Relaxed structures: Zr6RuTe2

In Zr6RuTe2, one Te atom in 6 was replaced by S, Cl or Br. All runs used one cell of 27 atoms, in which the atoms and the lattice relaxed.

Zr6RuTe2 (P31m), relaxed in r2SCAN+D3(BJ)-ATM:
{"group": "P31m", "cell": {"a": 7.847, "c": 3.619}, "sites": [["Ru", "1a", 0, 0, 0.0001], ["Te", "2b", "1/3", "2/3", 0.5], ["Zr", "3c", 0, 0.2475, 0.4999], ["Zr", "3c", 0, 0.5927, 0.0001]]}

Zr6RuTe2 (P31m), relaxed in HSEsol:
{"group": "P31m", "cell": {"a": 7.793, "c": 3.572}, "sites": [["Ru", "1a", 0, 0, 0.9998], ["Te", "2b", "1/3", "2/3", 0.5], ["Zr", "3c", 0, 0.4075, 0], ["Zr", "3c", 0, 0.7526, 0.5001]]}

S substituting for Te in Zr6RuTe2 (P31m), 1 in 6, relaxed in r2SCAN:
{"group": "R3", "cell": {"a": 13.535, "c": 10.845}, "sites": [["Ru", "9b", 0.0008, 0.3336, 0.0001], ["S", "3a", 0, 0, 0.1666], ["Te", "3a", 0, 0, 0.4998], ["Te", "3a", 0, 0, 0.8332], ["Te", "9b", 0.0003, 0.668, 0.4999], ["Zr", "9b", 0.0806, 0.2457, 0.1657], ["Zr", "9b", 0.0813, 0.2503, 0.5001], ["Zr", "9b", 0.0819, 0.4985, 0.5012], ["Zr", "9b", 0.1892, 0.1298, 0.0068], ["Zr", "9b", 0.1894, 0.1305, 0.3263], ["Zr", "9b", 0.1978, 0.7289, 0.3334]]}

S substituting for Te in Zr6RuTe2 (P31m), 1 in 6, relaxed in PBEsol:
{"group": "R3", "cell": {"a": 13.403, "c": 10.704}, "sites": [["Ru", "9b", 0.001, 0.3338, 0.6669], ["S", "3a", 0, 0, 0.8335], ["Te", "3a", 0, 0, 0.1672], ["Te", "3a", 0, 0, 0.499], ["Te", "9b", 0.0002, 0.6677, 0.1665], ["Zr", "9b", 0.0807, 0.2447, 0.8323], ["Zr", "9b", 0.0819, 0.2499, 0.1672], ["Zr", "9b", 0.0823, 0.4993, 0.1676], ["Zr", "9b", 0.1884, 0.1284, 0.6735], ["Zr", "9b", 0.1888, 0.1292, 0.9929], ["Zr", "9b", 0.1983, 0.7301, 0]]}

S substituting for Te in Zr6RuTe2 (P31m), 1 in 6, relaxed in r2SCAN+D3(BJ)-ATM:
{"group": "R3", "cell": {"a": 13.484, "c": 10.81}, "sites": [["Ru", "9b", 0.0009, 0.3335, 0.6668], ["S", "3a", 0, 0, 0.8334], ["Te", "3a", 0, 0, 0.1667], ["Te", "3a", 0, 0, 0.4997], ["Te", "9b", 0.0003, 0.6679, 0.1666], ["Zr", "9b", 0.0807, 0.2454, 0.8324], ["Zr", "9b", 0.0815, 0.2502, 0.1668], ["Zr", "9b", 0.0821, 0.4987, 0.1677], ["Zr", "9b", 0.1892, 0.1298, 0.6733], ["Zr", "9b", 0.1894, 0.1306, 0.9933], ["Zr", "9b", 0.1977, 0.729, 0]]}

S substituting for Te in Zr6RuTe2 (P31m), 1 in 6, relaxed in HSE06:
{"group": "R3", "cell": {"a": 13.501, "c": 10.751}, "sites": [["Ru", "9b", 0, 0.3341, 0.6667], ["S", "3a", 0, 0, 0.1665], ["Te", "3a", 0, 0, 0.4997], ["Te", "3a", 0, 0, 0.8334], ["Te", "9b", 0.0004, 0.6679, 0.4999], ["Zr", "9b", 0.0808, 0.2464, 0.1658], ["Zr", "9b", 0.0814, 0.2502, 0.4998], ["Zr", "9b", 0.082, 0.4984, 0.5013], ["Zr", "9b", 0.1897, 0.13, 0.0071], ["Zr", "9b", 0.1898, 0.1307, 0.3262], ["Zr", "9b", 0.1976, 0.1357, 0.6666]]}

S substituting for Te in Zr6RuTe2 (P31m), 1 in 6, relaxed in HSEsol:
{"group": "R3", "cell": {"a": 13.399, "c": 10.669}, "sites": [["Ru", "9b", 0.0009, 0.3334, 0], ["S", "3a", 0, 0, 0.1665], ["Te", "3a", 0, 0, 0.4999], ["Te", "3a", 0, 0, 0.8332], ["Te", "9b", 0.0003, 0.668, 0.4999], ["Zr", "9b", 0.0808, 0.246, 0.1658], ["Zr", "9b", 0.0815, 0.2502, 0.5], ["Zr", "9b", 0.0821, 0.4987, 0.501], ["Zr", "9b", 0.1895, 0.13, 0.0069], ["Zr", "9b", 0.1897, 0.1307, 0.3263], ["Zr", "9b", 0.1976, 0.1357, 0.6667]]}

Cl substituting for Te in Zr6RuTe2 (P31m), 1 in 6, relaxed in r2SCAN:
{"group": "R3", "cell": {"a": 13.594, "c": 10.829}, "sites": [["Cl", "3a", 0, 0, 0.1666], ["Ru", "9b", 0.0019, 0.3344, 0.0001], ["Te", "3a", 0, 0, 0.4974], ["Te", "3a", 0, 0, 0.8358], ["Te", "9b", 0.0003, 0.6676, 0.5], ["Zr", "9b", 0.0818, 0.2503, 0.5004], ["Zr", "9b", 0.082, 0.4983, 0.5], ["Zr", "9b", 0.0823, 0.2486, 0.1664], ["Zr", "9b", 0.1969, 0.728, 0.9993], ["Zr", "9b", 0.1972, 0.728, 0.6672], ["Zr", "9b", 0.1979, 0.7291, 0.3334]]}

Cl substituting for Te in Zr6RuTe2 (P31m), 1 in 6, relaxed in PBEsol:
{"group": "R3", "cell": {"a": 13.459, "c": 10.685}, "sites": [["Cl", "3a", 0, 0, 0.8329], ["Ru", "9b", 0.0019, 0.3343, 0.6668], ["Te", "3a", 0, 0, 0.164], ["Te", "3a", 0, 0, 0.5018], ["Te", "9b", 0.0005, 0.6661, 0.8334], ["Zr", "9b", 0.0823, 0.25, 0.1673], ["Zr", "9b", 0.0825, 0.2474, 0.8329], ["Zr", "9b", 0.0826, 0.4993, 0.1665], ["Zr", "9b", 0.197, 0.135, 0.6681], ["Zr", "9b", 0.1973, 0.7289, 0.6655], ["Zr", "9b", 0.1984, 0.7301, 0.9999]]}

Cl substituting for Te in Zr6RuTe2 (P31m), 1 in 6, relaxed in r2SCAN+D3(BJ)-ATM:
{"group": "R3", "cell": {"a": 13.541, "c": 10.794}, "sites": [["Cl", "3a", 0, 0, 0.1666], ["Ru", "9b", 0.0019, 0.3344, 0.0001], ["Te", "3a", 0, 0, 0.4973], ["Te", "3a", 0, 0, 0.8357], ["Te", "9b", 0.0003, 0.6677, 0.5], ["Zr", "9b", 0.0819, 0.2503, 0.5003], ["Zr", "9b", 0.0821, 0.4986, 0.5], ["Zr", "9b", 0.0823, 0.2482, 0.1663], ["Zr", "9b", 0.1969, 0.7279, 0.9991], ["Zr", "9b", 0.197, 0.1359, 0.0008], ["Zr", "9b", 0.1977, 0.1354, 0.6667]]}

Cl substituting for Te in Zr6RuTe2 (P31m), 1 in 6, relaxed in HSE06:
{"group": "R3", "cell": {"a": 13.553, "c": 10.741}, "sites": [["Cl", "3a", 0, 0, 0.8334], ["Ru", "9b", 0.0017, 0.3345, 0.6667], ["Te", "3a", 0, 0, 0.1644], ["Te", "3a", 0, 0, 0.5022], ["Te", "9b", 0.0001, 0.6674, 0.1667], ["Zr", "9b", 0.0819, 0.2504, 0.1668], ["Zr", "9b", 0.082, 0.4983, 0.1667], ["Zr", "9b", 0.0823, 0.2492, 0.8331], ["Zr", "9b", 0.1969, 0.7278, 0.6662], ["Zr", "9b", 0.197, 0.7277, 0.3337], ["Zr", "9b", 0.1975, 0.7287, 0.0001]]}

Cl substituting for Te in Zr6RuTe2 (P31m), 1 in 6, relaxed in HSEsol:
{"group": "R3", "cell": {"a": 13.445, "c": 10.657}, "sites": [["Cl", "3a", 0, 0, 0.1667], ["Ru", "9b", 0.0017, 0.3343, 0.0001], ["Te", "3a", 0, 0, 0.4978], ["Te", "3a", 0, 0, 0.8352], ["Te", "9b", 0.0002, 0.6675, 0.5], ["Zr", "9b", 0.082, 0.2503, 0.5001], ["Zr", "9b", 0.0822, 0.4986, 0.5001], ["Zr", "9b", 0.0822, 0.2485, 0.1663], ["Zr", "9b", 0.1964, 0.1357, 0.0011], ["Zr", "9b", 0.1971, 0.1361, 0.3323], ["Zr", "9b", 0.1976, 0.7286, 0.3334]]}

Br substituting for Te in Zr6RuTe2 (P31m), 1 in 6, relaxed in r2SCAN:
{"group": "R3", "cell": {"a": 13.615, "c": 10.849}, "sites": [["Br", "3a", 0, 0, 0.1666], ["Ru", "9b", 0.0013, 0.3341, 0.0001], ["Te", "3a", 0, 0, 0.4983], ["Te", "3a", 0, 0, 0.835], ["Te", "9b", 0.0003, 0.6674, 0.5], ["Zr", "9b", 0.0821, 0.4982, 0.4998], ["Zr", "9b", 0.0821, 0.2506, 0.5004], ["Zr", "9b", 0.0827, 0.2499, 0.1665], ["Zr", "9b", 0.1967, 0.7282, 0.9998], ["Zr", "9b", 0.1969, 0.7283, 0.6668], ["Zr", "9b", 0.1977, 0.7289, 0.3334]]}

Br substituting for Te in Zr6RuTe2 (P31m), 1 in 6, relaxed in PBEsol:
{"group": "R3", "cell": {"a": 13.482, "c": 10.701}, "sites": [["Br", "3a", 0, 0, 0.8334], ["Ru", "9b", 0.0013, 0.334, 0.6668], ["Te", "3a", 0, 0, 0.165], ["Te", "3a", 0, 0, 0.5012], ["Te", "9b", 0.0003, 0.6662, 0.8333], ["Zr", "9b", 0.0826, 0.2502, 0.1671], ["Zr", "9b", 0.0827, 0.4992, 0.1664], ["Zr", "9b", 0.083, 0.249, 0.8331], ["Zr", "9b", 0.1973, 0.7292, 0.666], ["Zr", "9b", 0.1978, 0.1353, 0.6674], ["Zr", "9b", 0.1983, 0.73, 0.9999]]}

Br substituting for Te in Zr6RuTe2 (P31m), 1 in 6, relaxed in r2SCAN+D3(BJ)-ATM:
{"group": "R3", "cell": {"a": 13.563, "c": 10.814}, "sites": [["Br", "3a", 0, 0, 0.8334], ["Ru", "9b", 0.0012, 0.334, 0.6667], ["Te", "3a", 0, 0, 0.1648], ["Te", "3a", 0, 0, 0.5016], ["Te", "9b", 0.0003, 0.6674, 0.1667], ["Zr", "9b", 0.0822, 0.2505, 0.1668], ["Zr", "9b", 0.0822, 0.4985, 0.1666], ["Zr", "9b", 0.0827, 0.2497, 0.8332], ["Zr", "9b", 0.1967, 0.7282, 0.6663], ["Zr", "9b", 0.1971, 0.7281, 0.3337], ["Zr", "9b", 0.1977, 0.1355, 0.3333]]}

Br substituting for Te in Zr6RuTe2 (P31m), 1 in 6, relaxed in HSE06:
{"group": "R3", "cell": {"a": 13.572, "c": 10.76}, "sites": [["Br", "3a", 0, 0, 0.1668], ["Ru", "9b", 0.0009, 0.334, 0.0001], ["Te", "3a", 0, 0, 0.4985], ["Te", "3a", 0, 0, 0.8348], ["Te", "9b", 0.0002, 0.6672, 0.5], ["Zr", "9b", 0.082, 0.4981, 0.5001], ["Zr", "9b", 0.0821, 0.2507, 0.5], ["Zr", "9b", 0.0826, 0.2503, 0.1665], ["Zr", "9b", 0.1968, 0.7281, 0.9998], ["Zr", "9b", 0.1969, 0.7279, 0.6668], ["Zr", "9b", 0.1975, 0.7285, "1/3"]]}

Br substituting for Te in Zr6RuTe2 (P31m), 1 in 6, relaxed in HSEsol:
{"group": "R3", "cell": {"a": 13.467, "c": 10.677}, "sites": [["Br", "3a", 0, 0, 0.8333], ["Ru", "9b", 0.0014, 0.3342, 0.6668], ["Te", "3a", 0, 0, 0.1654], ["Te", "3a", 0, 0, 0.501], ["Te", "9b", 0.0002, 0.6674, 0.1666], ["Zr", "9b", 0.082, 0.2505, 0.1671], ["Zr", "9b", 0.0821, 0.4984, 0.1665], ["Zr", "9b", 0.0825, 0.2496, 0.8332], ["Zr", "9b", 0.1969, 0.1357, 0.6673], ["Zr", "9b", 0.1972, 0.1361, 0.9992], ["Zr", "9b", 0.1975, 0.7288, 0]]}
